Relaxed point defects in HfZr3O8 (P-1)

Each is one defect in a periodic cell, named by the atoms that it adds and removes. Nearby atoms may have rearranged, and its site needn't be the most stable one. Unless it was free, the lattice is the bulk crystal's, which may come from another functional.

O in place of one Hf atom (Hf7O65Zr24, charge -4), loosely relaxed in r2SCAN:
96
Lattice="1.7818 10.4933 -0.0009 -9.3969 5.286 0.0016 -0.8749 -5.2375 10.4302" pbc="T T T"
Zr -3.368 3.727 0.198
Zr -7.62 8.904 0.248
Zr -2.483 8.978 0.23
Zr -6.743 14.297 0.252
O -6.947 7.051 0.592
O -6.029 12.282 0.823
O -2.657 1.806 0.854
O -1.745 7.059 0.894
O -0.455 -0.025 1.133
O 0.044 2.872 1.211
O -4.439 5.361 1.185
O -4.953 2.751 1.339
O 0.657 5.387 1.299
O -4.058 7.982 1.341
O -3.64 10.631 1.261
O 1.09 7.934 1.354
O -7.308 4.329 1.688
O -2.197 4.452 1.732
O -6.45 9.683 1.758
O -1.354 9.704 1.756
Hf -3.844 1.138 2.373
Hf -2.951 6.323 2.389
Hf -7.184 11.621 2.369
Zr -0.424 4.108 2.804
Zr -5.718 4.324 2.784
Zr -4.726 9.392 2.823
Zr 0.486 9.465 2.783
O -5.837 6.531 2.957
O -5.453 11.329 3.433
O -2.146 0.867 3.451
O -1.215 6.06 3.468
O -7.812 13.025 3.832
O -4.476 2.54 3.855
O -3.505 7.803 3.864
O -3.128 10.421 3.914
O -8.238 10.47 3.921
O -3.96 5.186 3.969
O -6.629 5.842 4.002
O -8.793 7.933 3.996
O -9.342 5.109 4.082
O -6.827 3.39 4.313
O -1.722 3.441 4.288
O -0.756 8.686 4.307
O -5.847 8.78 4.423
Zr -0.867 1.535 4.937
Zr -6.055 1.557 4.949
Zr -0.005 6.791 4.939
Zr -5.108 6.853 5.009
Zr -3.374 3.739 5.41
Zr -8.521 3.78 5.417
Zr -7.663 9.003 5.414
Zr -2.447 9.008 5.406
O -7.798 1.822 6.041
O -2.626 1.825 6.086
O -1.727 7.075 6.079
O -6.845 7.175 6.192
O -5.375 0.136 6.45
O -0.712 -2.479 6.53
O -4.478 5.398 6.502
O 0.616 5.359 6.456
O -0.239 0.146 6.557
O -4.974 2.778 6.552
O 0.173 2.758 6.615
O -4.035 8.034 6.556
O -3.027 -0.791 6.919
O -7.286 4.481 6.926
O -2.153 4.436 6.954
O -6.43 9.729 6.953
Zr -8.963 1.139 7.576
Zr -3.812 1.121 7.591
Zr -8.061 6.403 7.619
Zr -2.877 6.364 7.616
Hf -1.327 -1.078 8.045
Hf -5.569 4.2 8.029
Hf -4.716 9.44 8.013
Hf -0.442 4.169 8.064
O -7.17 0.871 8.565
O -2.093 0.808 8.713
O -6.308 6.087 8.682
O -1.17 6.052 8.704
O -9.616 2.574 9.018
O -4.917 -0.121 9.1
O -4.435 2.551 9.053
O -8.726 7.809 9.102
O -3.575 7.776 9.061
O -8.228 10.424 9.108
O -9.175 5.159 9.191
O -4.005 5.154 9.165
O -2.561 -1.799 9.482
O -6.726 3.535 9.523
O -5.875 8.735 9.515
O -1.632 3.444 9.553
Zr -0.878 1.515 10.233
Zr -6.096 1.564 10.193
Zr -5.152 6.82 10.214
Zr -1.713 -3.716 10.289

O in place of one Hf atom (Hf7O65Zr24, charge -6), loosely relaxed in r2SCAN:
96
Lattice="1.7818 10.4933 -0.0009 -9.3969 5.286 0.0016 -0.8749 -5.2375 10.4302" pbc="T T T"
Zr -3.342 3.712 0.167
Zr -7.582 8.906 0.247
Zr -2.408 9.05 0.262
Zr -6.692 14.258 0.252
O -2.716 1.716 0.649
O -6.833 7.077 0.684
O -5.987 12.241 0.797
O -1.679 7.104 0.904
O -0.428 -0.087 1.13
O 0.119 2.833 1.119
O -4.444 5.424 1.246
O 0.687 5.329 1.269
O -3.992 8.024 1.313
O -3.564 10.645 1.272
O -4.858 2.782 1.361
O 1.139 7.877 1.378
O -7.288 4.23 1.726
O -2.189 4.439 1.659
O -6.385 9.699 1.729
O -1.237 9.775 1.794
Hf -2.874 6.326 2.375
Hf -7.155 11.574 2.358
Hf -3.487 1.199 2.532
Zr -0.503 3.915 2.808
Zr -5.664 4.291 2.805
Zr -4.651 9.441 2.797
Zr 0.554 9.374 2.839
O -1.678 2.048 2.918
O -1.145 5.926 3.375
O -5.432 11.386 3.439
O -6.122 6.11 3.505
O -3.483 7.804 3.798
O -4.394 2.566 3.924
O -8.178 10.394 3.89
O -3.183 10.438 3.918
O -7.741 12.979 3.861
O -9.298 5.098 4.046
O -3.823 5.191 3.957
O -8.724 7.853 4.006
O -0.769 8.337 4.091
O -2.496 0.227 4.171
O -6.745 3.501 4.381
O -5.815 8.764 4.357
O -1.5 3.71 4.665
Zr -0.975 1.547 4.865
Zr 0.032 6.631 4.882
Zr -5.069 6.843 4.947
Zr -6.003 1.583 4.962
Zr -2.241 9.083 5.276
Zr -8.502 3.787 5.434
Zr -7.639 8.93 5.363
Zr -3.316 3.827 5.471
O -7.75 1.835 6.047
O -1.663 7.036 6.023
O -6.808 7.088 6.102
O -2.579 1.924 6.178
O -0.691 -2.516 6.513
O -0.207 0.107 6.542
O -5.303 0.221 6.46
O 0.68 5.297 6.455
O -4.432 5.455 6.503
O -3.887 8.128 6.51
O -4.943 2.829 6.589
O 0.238 2.723 6.653
O -2.968 -0.79 6.901
O -6.362 9.694 6.932
O -7.253 4.472 6.952
O -2.181 4.453 7.104
Zr -8.919 1.109 7.563
Zr -3.769 1.161 7.609
Zr -8.029 6.386 7.6
Zr -2.8 6.433 7.591
Hf -1.275 -1.105 8.033
Hf -4.648 9.446 7.978
Hf -5.519 4.233 8.05
Hf -0.397 4.155 8.058
O -7.132 0.873 8.578
O -1.052 6.097 8.614
O -2.046 0.797 8.727
O -6.255 6.12 8.675
O -9.551 2.546 8.998
O -3.553 7.801 9.026
O -4.868 -0.1 9.12
O -4.36 2.586 9.075
O -8.68 7.777 9.121
O -8.174 10.397 9.109
O -9.124 5.142 9.166
O -3.956 5.19 9.184
O -2.516 -1.806 9.461
O -6.685 3.531 9.509
O -5.806 8.755 9.529
O -1.547 3.477 9.601
Zr -0.831 1.493 10.242
Zr -6.032 1.587 10.205
Zr -1.688 -3.758 10.29
Zr -5.065 6.82 10.254

O in place of one Hf atom (Hf7O65Zr24, charge -1, atomic moments summing to 0.9 μB), loosely relaxed in r2SCAN:
96
Lattice="1.7818 10.4933 -0.0009 -9.3969 5.286 0.0016 -0.8749 -5.2375 10.4302" pbc="T T T"
Zr -3.31 3.692 0.202
Zr -7.692 9.065 0.231
Zr -2.453 8.99 0.267
Zr -6.729 14.26 0.256
O -6.019 12.236 0.827
O -2.604 1.802 0.886
O -1.76 7.057 0.903
O -6.902 6.94 1.015
O -0.367 -0.012 1.171
O 0.137 2.882 1.228
O -4.466 5.338 1.221
O -4.91 2.693 1.331
O 0.664 5.405 1.293
O -3.607 10.61 1.289
O 1.112 7.937 1.382
O -4.079 7.961 1.36
O -7.271 4.26 1.713
O -2.2 4.452 1.751
O -6.458 9.668 1.773
O -1.301 9.691 1.775
Hf -3.788 1.088 2.398
Hf -2.928 6.323 2.411
O -7.169 6.921 2.358
Hf -7.17 11.637 2.397
Zr -5.629 4.08 2.726
Zr -0.428 4.125 2.831
Zr -4.699 9.427 2.83
Zr 0.553 9.474 2.815
O -6.191 6.313 3.061
O -2.101 0.847 3.481
O -1.23 6.056 3.507
O -5.426 11.375 3.459
O -4.466 2.511 3.855
O -3.538 7.781 3.87
O -3.114 10.411 3.948
O -8.236 10.486 3.936
O -7.77 13.048 3.875
O -4.176 5.228 3.955
O -8.809 7.964 4.008
O -9.245 5.154 4.092
O -1.749 3.46 4.287
O -0.726 8.689 4.334
O -6.733 3.56 4.393
O -5.863 8.72 4.375
Zr -0.846 1.548 4.954
Zr -6.034 1.562 5.01
Zr 0.01 6.801 4.973
Zr -5.079 6.869 5.11
Zr -3.38 3.749 5.435
Zr -7.651 9.018 5.404
Zr -2.424 8.995 5.413
Zr -8.505 3.789 5.451
O -6.906 7.007 5.992
O -7.753 1.825 6.092
O -2.617 1.844 6.08
O -1.732 7.072 6.096
O -5.373 0.129 6.49
O -4.487 5.383 6.538
O 0.65 5.361 6.479
O -0.692 -2.498 6.579
O -0.238 0.137 6.571
O -4.955 2.773 6.588
O 0.226 2.759 6.623
O -4.063 8.005 6.556
O -3.012 -0.794 6.928
O -7.321 4.434 7.018
O -2.14 4.43 6.958
O -6.393 9.693 6.964
Zr -8.941 1.123 7.612
Zr -3.757 1.111 7.569
Zr -2.855 6.337 7.645
Zr -8.064 6.394 7.618
Hf -1.318 -1.092 8.044
Hf -5.611 4.162 8.078
Hf -0.419 4.163 8.071
Hf -4.704 9.419 8.059
O -2.072 0.803 8.715
O -6.325 6.046 8.686
O -1.15 6.041 8.724
O -7.222 0.799 8.788
O -4.872 -0.11 9.129
O -4.426 2.515 9.084
O -9.538 2.559 9.093
O -8.721 7.8 9.108
O -3.553 7.771 9.069
O -8.215 10.411 9.125
O -4.024 5.123 9.188
O -9.165 5.183 9.199
O -2.518 -1.816 9.501
O -5.872 8.668 9.518
O -6.775 3.378 9.612
O -1.628 3.453 9.568
Zr -5.877 1.504 10.162
Zr -0.889 1.552 10.237
Zr -5.15 6.78 10.209
Zr -1.682 -3.742 10.301

O in place of one Hf atom (Hf7O65Zr24, charge -3, atomic moments summing to 0.9 μB), loosely relaxed in r2SCAN:
96
Lattice="1.7818 10.4933 -0.0009 -9.3969 5.286 0.0016 -0.8749 -5.2375 10.4302" pbc="T T T"
Zr -3.352 3.728 0.189
Zr -2.471 8.981 0.228
Zr -6.753 14.285 0.243
Zr -7.625 8.92 0.267
O -6.892 7.053 0.704
O -6.032 12.266 0.812
O -2.652 1.812 0.859
O -1.739 7.057 0.892
O -0.436 -0.025 1.137
O 0.064 2.861 1.222
O -4.441 5.363 1.191
O -4.953 2.744 1.332
O 0.665 5.378 1.299
O -4.046 7.988 1.343
O -3.628 10.634 1.261
O 1.091 7.929 1.361
O -7.334 4.281 1.718
O -2.195 4.454 1.732
O -6.438 9.692 1.764
O -1.339 9.7 1.755
Hf -3.825 1.119 2.373
Hf -2.932 6.324 2.38
Hf -7.179 11.627 2.373
Zr -5.707 4.189 2.738
Zr -0.421 4.108 2.807
O -5.962 6.501 2.828
Zr -4.708 9.409 2.816
Zr 0.505 9.467 2.788
O -5.442 11.35 3.438
O -2.135 0.859 3.458
O -1.229 6.053 3.486
O -4.478 2.533 3.84
O -7.8 13.034 3.844
O -4.093 5.219 3.936
O -6.696 5.952 3.861
O -3.532 7.789 3.867
O -3.123 10.418 3.924
O -8.239 10.476 3.924
O -8.796 7.936 3.996
O -9.318 5.125 4.085
O -6.79 3.437 4.341
O -1.739 3.451 4.278
O -0.752 8.684 4.306
O -5.862 8.754 4.393
Zr -0.867 1.542 4.94
Zr -0.003 6.795 4.944
Zr -6.05 1.557 4.971
Zr -5.107 6.883 5.052
Zr -8.526 3.781 5.431
Zr -3.384 3.75 5.402
Zr -7.668 9.014 5.417
Zr -2.434 9.009 5.412
O -7.789 1.828 6.051
O -2.632 1.843 6.077
O -1.73 7.082 6.083
O -6.848 7.165 6.175
O -0.709 -2.48 6.544
O -5.373 0.139 6.461
O -4.485 5.41 6.495
O 0.618 5.363 6.457
O -0.242 0.145 6.559
O -4.968 2.786 6.551
O 0.179 2.761 6.614
O -4.047 8.034 6.553
O -3.019 -0.783 6.917
O -2.16 4.442 6.942
O -7.288 4.487 6.925
O -6.417 9.733 6.945
Zr -8.962 1.137 7.582
Zr -3.796 1.127 7.588
Zr -8.069 6.401 7.622
Zr -2.873 6.364 7.622
Hf -5.582 4.194 8.035
Hf -4.715 9.444 8.026
Hf -1.32 -1.08 8.052
Hf -0.447 4.169 8.06
O -7.189 0.861 8.613
O -2.086 0.807 8.712
O -1.171 6.049 8.705
O -6.312 6.081 8.674
O -9.596 2.563 9.043
O -4.91 -0.114 9.105
O -4.435 2.548 9.058
O -8.726 7.805 9.102
O -3.575 7.78 9.061
O -8.233 10.419 9.104
O -9.168 5.158 9.196
O -4.01 5.15 9.161
O -2.553 -1.803 9.484
O -1.63 3.441 9.549
O -6.744 3.508 9.517
O -5.877 8.728 9.521
Zr -0.873 1.515 10.233
Zr -6.054 1.563 10.184
Zr -5.16 6.808 10.2
Zr -1.708 -3.722 10.291

O in place of one Hf atom (Hf7O65Zr24, charge -5, atomic moments summing to 0.9 μB), loosely relaxed in r2SCAN:
96
Lattice="1.7818 10.4933 -0.0009 -9.3969 5.286 0.0016 -0.8749 -5.2375 10.4302" pbc="T T T"
Zr -3.328 3.725 0.19
Zr -2.426 8.967 0.2
Zr -7.565 8.878 0.254
Zr -6.716 14.247 0.254
O -6.846 7.048 0.67
O -1.763 7.025 0.74
O -6.011 12.202 0.769
O -2.592 1.785 0.884
O -0.432 -0.084 1.151
O 0.096 2.842 1.214
O -4.46 5.376 1.22
O -4.882 2.735 1.303
O 0.73 5.334 1.255
O -4.01 7.992 1.327
O -3.572 10.638 1.274
O 1.126 7.868 1.352
O -2.129 4.51 1.629
O -7.305 4.163 1.734
O -1.327 9.63 1.763
O -6.382 9.667 1.757
Hf -2.899 6.347 2.332
Hf -3.783 1.106 2.382
Hf -7.138 11.587 2.374
Zr -0.41 4.136 2.789
Zr -5.671 4.238 2.803
Zr 0.504 9.34 2.803
Zr -4.669 9.402 2.83
O -1.051 6.24 3.172
O -5.385 11.36 3.423
O -2.158 0.648 3.518
O -6.128 6.063 3.486
O -1.914 2.963 3.744
O -4.482 2.514 3.823
O -3.506 7.771 3.834
O -3.792 5.155 3.895
O -8.151 10.42 3.887
O -3.09 10.394 3.941
O -7.785 12.959 3.855
O -9.265 5.041 4.038
O -8.784 7.904 3.983
O -6.761 3.471 4.39
O -0.724 8.597 4.352
O -5.821 8.741 4.379
Zr -0.787 1.44 4.862
O -1.166 4.489 4.935
Zr -0.064 6.628 4.918
Zr -5.987 1.572 4.977
Zr -5.104 6.768 4.95
Zr -3.111 3.778 5.341
Zr -8.517 3.718 5.431
Zr -7.645 8.954 5.388
Zr -2.416 8.971 5.413
O -7.749 1.786 6.045
O -2.503 1.843 6.043
O -6.866 7.045 6.05
O -1.732 7 6.069
O -5.324 0.146 6.462
O -0.196 0.07 6.52
O -4.87 2.768 6.52
O 0.703 5.313 6.497
O -4.428 5.383 6.457
O -0.695 -2.551 6.552
O 0.233 2.694 6.631
O -3.978 8.039 6.574
O -2.987 -0.804 6.903
O -6.377 9.657 6.948
O -7.262 4.412 6.953
O -2.235 4.346 7.173
Zr -3.733 1.141 7.549
Zr -8.924 1.098 7.58
Zr -2.857 6.337 7.643
Zr -8.023 6.351 7.6
Hf -1.288 -1.129 8.035
Hf -5.505 4.173 7.978
Hf -4.663 9.421 8.015
Hf -0.399 4.134 8.059
O -7.134 0.841 8.583
O -6.236 6.101 8.605
O -2.015 0.8 8.651
O -1.107 6.049 8.693
O -9.554 2.53 9.039
O -4.384 2.546 9.018
O -4.852 -0.12 9.107
O -8.673 7.763 9.096
O -3.528 7.763 9.068
O -8.181 10.391 9.127
O -9.129 5.117 9.159
O -3.991 5.153 9.179
O -2.517 -1.83 9.472
O -6.667 3.525 9.511
O -5.824 8.722 9.531
O -1.528 3.446 9.606
Zr -0.835 1.475 10.215
Zr -6.035 1.561 10.184
Zr -5.121 6.8 10.21
Zr -1.661 -3.756 10.313

O in place of one Zr atom (Hf8O65Zr23, charge -2), loosely relaxed in r2SCAN:
96
Lattice="1.7818 10.4933 -0.0009 -9.3969 5.286 0.0016 -0.8749 -5.2375 10.4302" pbc="T T T"
Zr -3.326 3.734 0.238
Zr -7.622 9.018 0.205
Zr -2.429 8.969 0.202
Zr -6.724 14.241 0.219
O -6.898 7.072 0.83
O -2.593 1.835 0.906
O -1.722 7.065 0.889
O -5.987 12.312 0.869
O 0.687 5.38 1.207
O -0.225 0.129 1.265
O 0.211 2.767 1.26
O -4.486 5.396 1.256
O -4.036 8.011 1.323
O -3.589 10.632 1.298
O -4.919 2.758 1.354
O 1.099 7.984 1.367
O -7.313 4.466 1.742
O -2.165 4.482 1.73
O -1.269 9.718 1.723
O -6.453 9.668 1.819
Hf -3.767 1.117 2.411
Hf -8.07 6.408 2.378
Hf -2.937 6.363 2.398
Hf -7.208 11.628 2.43
Zr -5.586 4.193 2.813
Zr -4.661 9.474 2.779
Zr -0.401 4.169 2.861
Zr 0.461 9.423 2.855
O -6.308 6.19 3.406
O -5.426 11.376 3.44
O -2.084 0.82 3.499
O -1.315 6.076 3.536
O -8.816 7.754 3.711
O -3.655 7.807 3.844
O -8.363 10.589 3.798
O -4.445 2.524 3.856
O -9.108 5.19 3.934
O -4.029 5.161 3.95
O -3.08 10.423 3.934
O -7.775 13.086 3.876
O -1.647 3.47 4.345
O -0.754 8.667 4.323
O -6.728 3.511 4.374
O -5.583 8.913 4.729
Zr -6.03 1.549 4.993
Zr -0.788 1.605 5.006
Zr 0.021 6.729 4.99
Zr -5.221 6.75 5.077
Zr -3.349 3.732 5.432
Zr -8.488 3.777 5.441
Zr -2.48 8.953 5.421
O -6.665 9.547 5.423
O -2.649 1.807 6.048
O -6.896 6.826 6.044
O -7.764 1.821 6.062
O -1.753 7.053 6.076
O -0.684 -2.485 6.536
O -5.385 0.106 6.486
O -0.244 0.061 6.461
O -4.491 5.343 6.511
O -4.963 2.755 6.562
O 0.549 5.477 6.601
O -4.028 7.97 6.628
O 0.02 2.608 6.685
O -3.052 -0.826 6.933
O -6.355 9.64 6.887
O -7.34 4.366 7.036
O -2.158 4.425 6.961
Zr -8.995 1.133 7.55
Zr -3.78 1.114 7.57
Zr -2.88 6.332 7.622
Zr -8.069 6.405 7.563
Hf -1.318 -1.091 8.008
Hf -0.369 4.136 7.955
Hf -5.594 4.172 8.041
Hf -4.607 9.395 8.066
O -7.224 0.773 8.665
O -2.076 0.794 8.685
O -1.199 6.038 8.742
O -6.31 6.07 8.694
O -9.589 2.558 9.034
O -4.456 2.52 9.061
O -9.168 5.161 9.129
O -8.656 7.808 9.122
O -3.541 7.771 9.113
O -4.888 -0.119 9.154
O -4.018 5.133 9.181
O -8.228 10.406 9.153
O -2.509 -1.808 9.516
O -1.602 3.436 9.519
O -5.864 8.711 9.518
O -6.742 3.471 9.577
Zr -1.755 -3.719 10.194
Zr -6.047 1.541 10.185
Zr -0.869 1.538 10.182
Zr -5.148 6.793 10.207

O in place of one Zr atom (Hf8O65Zr23, charge -4), loosely relaxed in r2SCAN:
96
Lattice="1.7818 10.4933 -0.0009 -9.3969 5.286 0.0016 -0.8749 -5.2375 10.4302" pbc="T T T"
Zr -3.359 3.737 0.203
Zr -7.622 9.016 0.174
Zr -2.451 8.983 0.2
Zr -6.723 14.25 0.229
O -6.897 7.071 0.828
O -2.612 1.829 0.889
O -1.721 7.069 0.877
O -6 12.321 0.868
O 0.211 2.768 1.247
O -4.491 5.388 1.241
O 0.654 5.378 1.202
O -3.542 10.657 1.242
O -0.249 0.141 1.285
O -4.046 7.993 1.306
O -4.905 2.754 1.36
O 1.087 7.979 1.367
O -2.168 4.463 1.701
O -6.432 9.744 1.674
O -1.265 9.705 1.722
O -7.367 4.445 1.783
Hf -3.788 1.106 2.394
Hf -8.089 6.403 2.368
Hf -2.92 6.354 2.386
Hf -7.203 11.609 2.413
Zr -5.6 4.184 2.81
Zr -4.712 9.405 2.818
Zr -0.399 4.163 2.853
Zr 0.465 9.417 2.852
O -6.346 6.099 3.363
O -5.439 11.376 3.449
O -2.107 0.815 3.501
O -1.279 6.053 3.51
O -8.851 7.74 3.702
O -3.446 7.778 3.819
O -8.336 10.564 3.805
O -4.453 2.518 3.855
O -9.131 5.193 3.939
O -4.04 5.172 3.92
O -3.108 10.415 3.929
O -7.765 13.079 3.866
O -5.804 8.636 4.184
O -1.665 3.476 4.338
O -0.722 8.67 4.333
O -6.731 3.51 4.371
Zr -6.041 1.55 4.984
Zr -0.823 1.599 5.004
Zr 0.029 6.725 4.979
Zr -5.288 6.876 4.955
Zr -3.377 3.758 5.428
Zr -2.475 8.957 5.405
Zr -8.487 3.786 5.452
O -2.675 1.812 6.037
O -6.944 6.78 5.983
O -7.741 1.909 6.075
O -1.752 7.057 6.073
O -6.116 9.968 6.445
O -0.686 -2.513 6.517
O -5.349 0.129 6.474
O -0.26 0.056 6.462
O -4.499 5.362 6.491
O -4.083 8.015 6.544
O -4.97 2.774 6.561
O 0.506 5.452 6.58
O -0.037 2.597 6.695
O -3.033 -0.831 6.928
O -7.35 4.4 7.045
O -2.174 4.425 6.95
Zr -8.975 1.012 7.5
Zr -8.059 6.445 7.537
O -6.797 9.222 7.538
Zr -3.785 1.103 7.57
Zr -2.925 6.349 7.582
Hf -1.302 -1.111 7.994
Hf -0.388 4.146 7.957
Hf -5.592 4.197 8.014
Hf -4.761 9.418 8.008
O -7.24 0.807 8.664
O -2.08 0.784 8.686
O -1.241 6.048 8.723
O -6.303 6.12 8.676
O -9.601 2.549 9.005
O -4.928 -0.118 9.133
O -4.448 2.518 9.056
O -9.164 5.172 9.118
O -8.658 7.82 9.132
O -3.569 7.768 9.058
O -4.025 5.126 9.153
O -8.316 10.44 9.219
O -2.523 -1.802 9.502
O -1.617 3.438 9.513
O -6.738 3.465 9.544
O -5.76 8.773 9.735
Zr -1.774 -3.709 10.172
Zr -6.039 1.539 10.173
Zr -0.874 1.541 10.171
Zr -5.144 6.805 10.219

O in place of one Zr atom (Hf8O65Zr23, charge -6), loosely relaxed in r2SCAN:
96
Lattice="1.7818 10.4933 -0.0009 -9.3969 5.286 0.0016 -0.8749 -5.2375 10.4302" pbc="T T T"
Zr -3.357 3.733 0.243
Zr -7.63 9.04 0.156
Zr -2.465 9 0.231
Zr -6.694 14.349 0.318
O -6.879 7.093 0.824
O -2.571 1.853 0.935
O -1.719 7.09 0.899
O -5.976 12.448 0.928
O 0.637 5.447 1.208
O 0.231 2.868 1.256
O -4.512 5.384 1.288
O -4.021 8 1.321
O -3.575 10.636 1.253
O -0.161 0.205 1.351
O -4.898 2.724 1.406
O 1.091 8.046 1.372
O -6.419 9.884 1.53
O -2.126 4.471 1.692
O -1.224 9.748 1.687
O -7.246 4.56 1.807
Hf -3.802 1.096 2.416
Hf -2.938 6.315 2.411
Hf -7.246 11.658 2.381
Hf -7.746 6.515 2.587
Zr -4.839 9.374 2.833
Zr -5.568 4.083 2.948
Zr -0.397 4.166 2.878
Zr 0.47 9.467 2.887
O -6.264 7.99 3.269
O -5.475 11.346 3.355
O -2.097 0.836 3.519
O -1.264 6.053 3.514
O -8.899 7.725 3.74
O -3.91 4.994 3.827
O -3.501 7.653 3.846
O -2.987 10.405 3.849
O -8.314 10.568 3.809
O -4.486 2.434 3.931
O -6.395 5.731 3.882
O -7.801 13.09 3.869
O -9.121 5.182 4.01
O -6.817 3.248 4.339
O -0.777 8.676 4.315
O -1.653 3.485 4.382
O -4.917 9.332 4.899
Zr -6.125 1.333 4.967
Zr -0.846 1.594 5.032
Zr -0.003 6.754 4.996
Zr -5.412 7.227 5.042
Zr -8.485 3.748 5.446
Zr -3.398 3.761 5.442
Zr -2.643 8.951 5.375
O -7.805 1.761 6.077
O -2.677 1.823 6.066
O -1.773 7.071 6.08
O -6.96 7.134 6.177
O -0.695 -2.469 6.513
O -0.258 0.078 6.499
O -4.513 5.393 6.455
O -5.357 0.141 6.575
O -4.99 2.767 6.589
O 0.473 5.487 6.613
O -0.074 2.616 6.738
O -4.055 7.959 6.729
O -3.071 -0.819 6.918
O -2.193 4.439 6.986
O -7.306 4.475 6.95
O -6.463 9.676 7.219
Zr -8.968 1.01 7.566
Zr -3.802 1.126 7.586
Zr -2.918 6.351 7.616
Zr -8.112 6.46 7.597
Hf -1.364 -1.105 7.986
Hf -5.58 4.214 7.999
Hf -0.401 4.176 7.989
Hf -4.744 9.456 8.077
O -2.082 0.8 8.692
O -7.168 0.898 8.702
O -6.343 6.116 8.73
O -1.222 6.065 8.779
O -9.615 2.553 9.024
O -4.423 2.551 9.081
O -9.19 5.177 9.123
O -4.876 -0.087 9.202
O -4.042 5.141 9.156
O -8.659 7.844 9.156
O -3.56 7.758 9.174
O -8.285 10.429 9.236
O -2.53 -1.794 9.52
O -6.746 3.478 9.498
O -1.634 3.454 9.524
O -5.801 8.795 9.695
Zr -6.001 1.567 10.208
Zr -0.895 1.574 10.181
Zr -5.163 6.815 10.244
Zr -1.727 -3.694 10.261

O in place of one Zr atom (Hf8O65Zr23, charge -1, atomic moments summing to 0.9 μB), loosely relaxed in r2SCAN:
96
Lattice="1.7818 10.4933 -0.0009 -9.3969 5.286 0.0016 -0.8749 -5.2375 10.4302" pbc="T T T"
Zr -7.624 9.021 0.209
Zr -2.417 8.964 0.187
Zr -6.718 14.242 0.215
Zr -3.312 3.739 0.263
O -6.897 7.069 0.826
O -2.589 1.841 0.916
O -1.717 7.066 0.887
O -5.971 12.324 0.875
O 0.697 5.385 1.217
O -0.219 0.13 1.266
O -4.919 2.759 1.35
O 0.217 2.77 1.269
O -4.484 5.402 1.259
O -4.034 8.012 1.305
O -3.593 10.631 1.288
O 1.109 7.99 1.36
O -7.297 4.474 1.724
O -2.161 4.491 1.745
O -1.274 9.721 1.723
O -6.449 9.662 1.82
Hf -3.762 1.119 2.417
Hf -8.062 6.409 2.381
Hf -2.935 6.367 2.396
Hf -7.205 11.639 2.427
Zr -4.637 9.494 2.718
Zr -5.586 4.186 2.808
Zr 0.46 9.429 2.849
Zr -0.387 4.174 2.867
O -6.311 6.19 3.433
O -2.078 0.827 3.496
O -1.306 6.091 3.535
O -5.438 11.352 3.454
O -8.787 7.767 3.725
O -8.345 10.589 3.813
O -4.444 2.523 3.857
O -9.103 5.195 3.934
O -4.024 5.156 3.948
O -3.732 7.831 3.851
O -3.096 10.421 3.935
O -7.78 13.091 3.872
O -1.631 3.473 4.35
O -0.758 8.675 4.323
O -6.736 3.5 4.368
O -5.717 8.939 4.768
Zr -6.033 1.554 4.993
Zr -0.777 1.609 5.006
Zr 0.024 6.738 4.988
Zr -5.193 6.706 5.092
Zr -3.339 3.718 5.429
Zr -8.496 3.771 5.435
Zr -2.473 8.951 5.418
O -6.696 9.543 5.481
O -2.642 1.805 6.047
O -7.794 1.778 6.055
O -6.849 6.886 6.089
O -1.759 7.052 6.069
O -0.694 -2.47 6.55
O -5.417 0.084 6.484
O -0.234 0.069 6.462
O -4.485 5.319 6.506
O -4.967 2.741 6.557
O 0.581 5.48 6.6
O -4.043 7.96 6.624
O 0.056 2.623 6.669
O -6.432 9.551 6.829
O -3.069 -0.822 6.942
O -7.33 4.371 7.009
O -2.145 4.426 6.958
Zr -3.784 1.121 7.563
Zr -9.029 1.19 7.594
Zr -2.868 6.322 7.623
Zr -8.063 6.403 7.569
Hf -1.332 -1.069 8.017
Hf -0.359 4.135 7.953
Hf -5.596 4.161 8.044
Hf -4.537 9.373 8.093
O -7.232 0.728 8.623
O -2.08 0.811 8.677
O -6.321 6.038 8.714
O -1.19 6.045 8.739
O -9.597 2.575 9.044
O -4.46 2.518 9.057
O -9.172 5.165 9.134
O -8.65 7.807 9.117
O -3.524 7.78 9.114
O -4.883 -0.12 9.162
O -4.014 5.134 9.172
O -8.218 10.416 9.15
O -5.881 8.687 9.45
O -2.507 -1.799 9.529
O -1.592 3.439 9.517
O -6.762 3.443 9.556
Zr -1.763 -3.715 10.209
Zr -6.057 1.538 10.175
Zr -0.862 1.54 10.183
Zr -5.148 6.795 10.193
